Relaxed crystal structures

La4Bi3Te (Cmmm), relaxed in r2SCAN+rVV10:
{"group": "Cmmm", "cell": {"a": 9.313, "b": 13.166, "c": 4.658}, "sites": [["La", "4g", 0.2525, 0, 0], ["La", "4j", 0, 0.2511, 0.5], ["Bi", "2c", 0.5, 0, 0.5], ["Bi", "4e", 0.25, 0.25, 0], ["Te", "2d", 0, 0, 0.5]]}

Ba2La2Bi3 (I213), relaxed in r2SCAN+rVV10:
{"group": "I2_13", "cell": {"a": 10.169}, "sites": [["La", "8a", 0.0701, 0.0701, 0.0701], ["Ba", "8a", 0.3268, 0.3268, 0.3268], ["Bi", "12b", 0.3579, 0, 0.25]]}

Ba6PdBi2 (P-62m), relaxed in r2SCAN+rVV10:
{"group": "P-62m", "cell": {"a": 9.234, "c": 5.001}, "sites": [["Ba", "3f", 0.2429, 0, 0], ["Ba", "3g", 0.5785, 0, 0.5], ["Bi", "2c", "1/3", "2/3", 0], ["Pd", "1b", 0, 0, 0.5]]}

Ca4InBi (Pmc21), relaxed in r2SCAN+rVV10:
{"group": "Pmc2_1", "cell": {"a": 5.154, "b": 9.589, "c": 7.839}, "sites": [["Ca", "2a", 0, 0.4315, 0.52], ["Ca", "2a", 0, 0.8111, 0.6605], ["Bi", "2a", 0, 0.863, 0.2496], ["Ca", "2b", 0.5, 0.0575, 0.4763], ["Ca", "2b", 0.5, 0.6675, 0.3401], ["In", "2b", 0.5, 0.6499, 0.7546]]}

La16RuBi11Te4 (I4/mmm), relaxed in r2SCAN+rVV10:
{"group": "I4/mmm", "cell": {"a": 13.105, "c": 13.098}, "sites": [["Ru", "2a", 0, 0, 0], ["Bi", "2b", 0, 0, 0.5], ["Bi", "4c", 0, 0.5, 0], ["Te", "8h", 0.2503, 0.2503, 0], ["Bi", "16n", 0, 0.2499, 0.2499], ["La", "4e", 0, 0, 0.2203], ["La", "8i", 0.2305, 0, 0], ["La", "4d", 0, 0.5, 0.25], ["La", "8j", 0.2513, 0.5, 0], ["La", "8f", 0.25, 0.25, 0.25]]}

Sc32RuBi15Sb16 (Pm-3m), relaxed in r2SCAN+rVV10:
{"group": "Pm-3m", "cell": {"a": 11.809}, "sites": [["Ru", "1a", 0, 0, 0], ["Bi", "3d", 0.5, 0, 0], ["Bi", "12i", 0, 0.25, 0.25], ["Sb", "12j", 0.5, 0.2502, 0.2502], ["Sb", "3c", 0, 0.5, 0.5], ["Sb", "1b", 0.5, 0.5, 0.5], ["Sc", "6e", 0.2261, 0, 0], ["Sc", "6f", 0.2502, 0.5, 0.5], ["Sc", "12h", 0.2505, 0.5, 0], ["Sc", "8g", 0.2527, 0.2527, 0.2527]]}

La32RuBi15Sb16 (Pm-3m), relaxed in r2SCAN+rVV10:
{"group": "Pm-3m", "cell": {"a": 13.115}, "sites": [["Ru", "1a", 0, 0, 0], ["Bi", "3d", 0.5, 0, 0], ["Bi", "12i", 0, 0.25, 0.25], ["Sb", "12j", 0.5, 0.2503, 0.2503], ["Sb", "3c", 0, 0.5, 0.5], ["Sb", "1b", 0.5, 0.5, 0.5], ["La", "6e", 0.2286, 0, 0], ["La", "6f", 0.2499, 0.5, 0.5], ["La", "12h", 0.2496, 0.5, 0], ["La", "8g", 0.2519, 0.2519, 0.2519]]}

Y32RhBi15Sb16 (Pm-3m), relaxed in r2SCAN:
{"group": "Pm-3m", "cell": {"a": 12.494}, "sites": [["Rh", "1a", 0, 0, 0], ["Bi", "3d", 0.5, 0, 0], ["Bi", "12i", 0, 0.2498, 0.2498], ["Sb", "12j", 0.5, 0.2502, 0.2502], ["Sb", "3c", 0, 0.5, 0.5], ["Sb", "1b", 0.5, 0.5, 0.5], ["Y", "6e", 0.2368, 0, 0], ["Y", "6f", 0.2505, 0.5, 0.5], ["Y", "12h", 0.251, 0.5, 0], ["Y", "8g", 0.2526, 0.2526, 0.2526]]}

Pr32RuBi15Sb15Te (Pm-3m), relaxed in r2SCAN+rVV10:
{"group": "Pm-3m", "cell": {"a": 12.91}, "sites": [["Ru", "1a", 0, 0, 0], ["Bi", "3d", 0.5, 0, 0], ["Bi", "12i", 0, 0.2503, 0.2503], ["Sb", "12j", 0.5, 0.2505, 0.2505], ["Sb", "3c", 0, 0.5, 0.5], ["Te", "1b", 0.5, 0.5, 0.5], ["Pr", "6e", 0.2308, 0, 0], ["Pr", "6f", 0.2466, 0.5, 0.5], ["Pr", "12h", 0.2498, 0.5, 0], ["Pr", "8g", 0.2519, 0.2519, 0.2519]]}

La32RuBi15Sb15Te (Pm-3m), relaxed in r2SCAN+rVV10:
{"group": "Pm-3m", "cell": {"a": 13.114}, "sites": [["Ru", "1a", 0, 0, 0], ["Bi", "3d", 0.5, 0, 0], ["Bi", "12i", 0, 0.2501, 0.2501], ["Sb", "12j", 0.5, 0.251, 0.251], ["Sb", "3c", 0, 0.5, 0.5], ["Te", "1b", 0.5, 0.5, 0.5], ["La", "6e", 0.2288, 0, 0], ["La", "6f", 0.2462, 0.5, 0.5], ["La", "12h", 0.2492, 0.5, 0], ["La", "8g", 0.2517, 0.2517, 0.2517]]}

Nd32RhBi15Sb16 (Pm-3m), relaxed in r2SCAN:
{"group": "Pm-3m", "cell": {"a": 12.87}, "sites": [["Rh", "1a", 0, 0, 0], ["Bi", "3d", 0.5, 0, 0], ["Bi", "12i", 0, 0.2499, 0.2499], ["Sb", "12j", 0.5, 0.2502, 0.2502], ["Sb", "3c", 0, 0.5, 0.5], ["Sb", "1b", 0.5, 0.5, 0.5], ["Nd", "6e", 0.2376, 0, 0], ["Nd", "6f", 0.2504, 0.5, 0.5], ["Nd", "12h", 0.2512, 0.5, 0], ["Nd", "8g", 0.2524, 0.2524, 0.2524]]}
